Computed properties of Ca2SnI6 (R-3m)

Ca2SnI6 was modelled from Sr2GeI6 (R-3m; itself a constructed crystal) by replacing Ge by Sn, then replacing Sr by Ca.

We optimised the atoms and lattice with plane-wave r2SCAN+rVV10 in VASP, keeping the symmetry. We then ran the hybrid HSE06 (VASP) and HLE17 (VASP) on the result. For comparison we relaxed it with rev-vdW-DF2 (VASP).

Computing times, on virtual CPUs of a shared Intel Xeon server
Method | k-points | One run
r2SCAN+rVV10 (VASP) | 7×7×1 | 3.1 min on 6 CPUs
rev-vdW-DF2 (VASP) | 7×7×1 | 2.4 min on 6 CPUs
r2SCAN (VASP) | 7×7×1 | 32 min on 1 CPU
HLE17 (VASP) | 7×7×1 | 52 min on 1 CPU
PBE0 (VASP) | 4×4×1 | 3.6 min on 8 CPUs
HSE06 (VASP) | 4×4×1 | 3.5 min on 8 CPUs
One run is the wall time to compute the 9-atom cell from scratch, at fixed geometry with those k-points, plus any analysis of its bands, orbitals and charges, which differs between methods.

In a related crystal, the harmonic-mean hole mass still moved on a denser k-mesh. Spin-orbit coupling is left out of the properties listed below, though the crystal holds I. The formation energy's elemental references include the I2 molecule. HLE17 is the meta-GGA TPSS with its exchange raised by a quarter and its correlation halved, for band gaps.

The crystal is trigonal, R-3m (No. 166, hexagonal axes), with a = 4.479 Å, c = 63.198 Å. Its sites are Sn 3a (0, 0, 0); Ca 6c (0, 0, 0.4447); I 6c (0, 0, 0.0833), 6c (0, 0, 0.1939), 6c (0, 0, 0.3038). Ca has 6 I at 3.14 Å; Sn has 6 I at 3.19 Å.

Property | Method and value
Band gap (eV) | r2SCAN+rVV10 gives 2.32, HSE06 gives 2.70, rev-vdW-DF2 gives 2.06, HLE17 gives 2.84
Formation energy (eV/atom) | r2SCAN+rVV10 gives −1.667, rev-vdW-DF2 gives −1.586
Volume per atom (Å³) | r2SCAN+rVV10 gives 40.66, rev-vdW-DF2 gives 40.33
Harmonic-mean electron mass (m_e) | r2SCAN+rVV10 gives 0.399, rev-vdW-DF2 gives 0.381
Harmonic-mean hole mass (m_e) | r2SCAN+rVV10 gives 1.83, rev-vdW-DF2 gives 1.97

In r2SCAN+rVV10 the gap is indirect; the valence edge is mainly I p and Sn s; the conduction edge is mainly Sn p.